Relaxed structures from a DFT study of S on P's site in InP (F-43m)

They can include metastable forms, forms that only their symmetry keeps from distorting, and reference structures, such as a clean host or a free molecule. Many lattices were held, and may come from another functional. Learned potentials proposed many of the starting structures, and made any amorphous part.

A supercell with the defect (108 In, 107 P and 1 S atoms, charge +1), relaxed in r2SCAN:
216
Lattice="0 0 17.7201 0 17.7203 0 -17.7203 0 0" pbc="T T T"
In -5.928 0 0
In -8.863 2.957 -0.001
In -2.954 2.975 0.001
In -5.909 5.909 0.001
In -14.763 8.858 0
In -8.86 8.861 -0.001
In -11.812 11.812 0.001
In 0 11.793 0.001
In -14.746 14.766 0.002
P -16.244 1.476 1.494
P -10.337 1.478 1.477
P -4.429 1.475 1.459
P -13.292 4.428 1.479
P -7.381 4.428 1.475
P -1.477 4.44 1.477
P -16.242 7.383 1.477
P -10.337 7.383 1.477
P -4.432 7.384 1.477
P -13.293 10.339 1.476
P -7.381 10.339 1.478
P -1.476 10.328 1.477
P -16.245 13.291 1.461
P -10.337 13.288 1.477
P -4.428 13.292 1.494
P -13.28 16.243 1.477
P -7.393 16.244 1.476
S -1.475 16.244 1.477
In -8.867 0.003 2.957
In -3.006 0.052 3.005
In -11.811 2.955 2.953
In -5.91 2.956 2.957
In -0.002 2.974 2.953
In -14.765 5.909 2.954
In -8.859 5.906 2.955
In -2.957 5.913 2.956
In -17.717 8.853 2.957
In -11.815 8.862 2.955
In -5.908 8.857 2.954
In -14.764 11.81 2.958
In -8.864 11.812 2.955
In -2.951 11.793 2.952
In -17.669 14.715 3.006
In -11.807 14.764 2.956
In -5.927 14.769 2.951
In -14.746 17.718 2.954
P -13.288 1.479 4.433
P -7.383 1.475 4.428
P -1.46 1.475 4.429
P -16.241 4.432 4.432
P -10.337 4.43 4.43
P -4.429 4.429 4.428
P -13.29 7.383 4.43
P -7.384 7.383 4.43
P -1.477 7.383 4.432
P -16.245 10.337 4.429
P -10.337 10.337 4.43
P -4.432 10.336 4.432
P -13.291 13.291 4.429
P -7.385 13.288 4.432
P -1.493 13.291 4.429
P -10.337 16.243 4.432
P -4.428 16.227 4.428
P -16.245 16.26 4.429
In -11.812 -0.001 5.909
In -5.909 0.006 5.908
In -0.001 -0.001 5.927
In -14.765 2.955 5.909
In -8.859 2.956 5.907
In -2.958 2.956 5.91
In -11.812 5.908 5.908
In -5.909 5.907 5.908
In -0.001 5.908 5.908
In -14.764 8.861 5.908
In -8.861 8.859 5.907
In -2.955 8.856 5.908
In -17.714 11.811 5.909
In -11.813 11.812 5.908
In -5.909 11.812 5.909
In -14.764 14.762 5.911
In -8.864 14.766 5.908
In -2.951 14.769 5.927
P -16.242 1.478 7.386
P -10.336 1.477 7.383
P -4.429 1.475 7.382
P -13.29 4.43 7.383
P -7.384 4.43 7.383
P -1.475 4.427 7.381
P -16.243 7.384 7.383
P -10.337 7.383 7.383
P -4.43 7.383 7.383
P -13.29 10.337 7.384
P -7.384 10.336 7.384
P -1.478 10.339 7.381
P -16.245 13.291 7.383
P -10.337 13.29 7.384
P -4.432 13.288 7.385
P -13.292 16.245 7.381
P -7.381 16.242 7.381
P -1.477 16.244 7.393
In -14.763 0 8.863
In -8.86 0 8.859
In -2.957 0.003 8.866
In -11.814 2.955 8.862
In -5.908 2.956 8.859
In 0 2.957 8.862
In -14.765 5.907 8.862
In -8.861 5.906 8.861
In -2.955 5.906 8.858
In -11.814 8.859 8.861
In -5.907 8.859 8.861
In 0.001 8.86 8.86
In -14.764 11.812 8.859
In -8.861 11.813 8.861
In -2.955 11.812 8.864
In -17.717 14.763 8.867
In -11.814 14.765 8.859
In -5.908 14.766 8.864
P -13.29 1.477 10.337
P -7.384 1.477 10.336
P -1.477 1.478 10.337
P -16.243 4.43 10.337
P -10.337 4.43 10.337
P -4.43 4.43 10.337
P -13.29 7.383 10.337
P -7.384 7.383 10.337
P -1.477 7.383 10.337
P -16.243 10.337 10.337
P -10.337 10.337 10.337
P -4.43 10.337 10.338
P -13.29 13.29 10.337
P -7.384 13.29 10.337
P -1.477 13.288 10.337
P -16.242 16.244 10.337
P -10.337 16.243 10.337
P -4.432 16.244 10.337
In -17.717 0.003 11.807
In -11.815 0.002 11.814
In -5.909 -0.001 11.811
In -14.765 2.955 11.813
In -8.863 2.955 11.813
In -2.954 2.955 11.811
In -17.719 5.906 11.814
In -11.813 5.907 11.813
In -5.908 5.908 11.812
In -14.765 8.858 11.813
In -8.861 8.86 11.814
In -2.955 8.862 11.814
In -11.812 11.812 11.812
In -5.909 11.812 11.813
In -0.001 11.812 11.812
In -14.765 14.767 11.811
In -8.859 14.765 11.815
In -2.956 14.764 11.807
P -16.245 1.475 13.291
P -10.338 1.477 13.29
P -4.433 1.48 13.288
P -13.29 4.43 13.29
P -7.383 4.431 13.289
P -1.479 4.428 13.292
P -16.244 7.383 13.29
P -10.337 7.383 13.29
P -4.43 7.384 13.29
P -13.29 10.337 13.29
P -7.383 10.337 13.29
P -1.475 10.339 13.293
P -16.241 13.288 13.288
P -10.337 13.29 13.29
P -4.429 13.292 13.291
P -13.292 16.242 13.292
P -7.381 16.245 13.292
P -1.477 16.244 13.28
In -2.954 -0.001 14.745
In -0.002 14.767 14.746
In -14.763 0.006 14.762
In -8.863 0 14.763
In -17.715 2.957 14.763
In -11.813 2.955 14.765
In -5.909 2.955 14.765
In -14.766 5.907 14.765
In -8.863 5.907 14.765
In -2.954 5.909 14.765
In -11.814 8.858 14.765
In -5.908 8.861 14.764
In 0 8.858 14.763
In -14.766 11.811 14.765
In -8.859 11.813 14.764
In -2.958 11.811 14.764
In -11.811 14.767 14.765
In -5.91 14.763 14.764
P -13.291 1.475 16.245
P -7.386 1.479 16.241
P -1.493 1.475 16.245
P -16.245 4.429 16.245
P -10.338 4.43 16.243
P -4.433 4.433 16.24
P -13.29 7.383 16.243
P -7.384 7.384 16.243
P -1.477 7.383 16.242
P -16.242 10.335 16.242
P -10.336 10.337 16.243
P -4.429 10.338 16.245
P -13.288 13.288 16.241
P -7.383 13.292 16.245
P -1.46 13.292 16.246
P -16.244 16.226 16.244
P -10.337 16.244 16.242
P -4.429 16.261 16.245
In -11.808 0.003 17.717
In -17.665 0.054 17.666
In -14.763 2.958 17.714
In -17.717 5.913 17.717
In -11.815 5.906 17.718
In -2.957 8.854 17.717
In -5.909 11.812 17.715
In -3.006 14.715 17.669
In -8.867 14.763 17.717
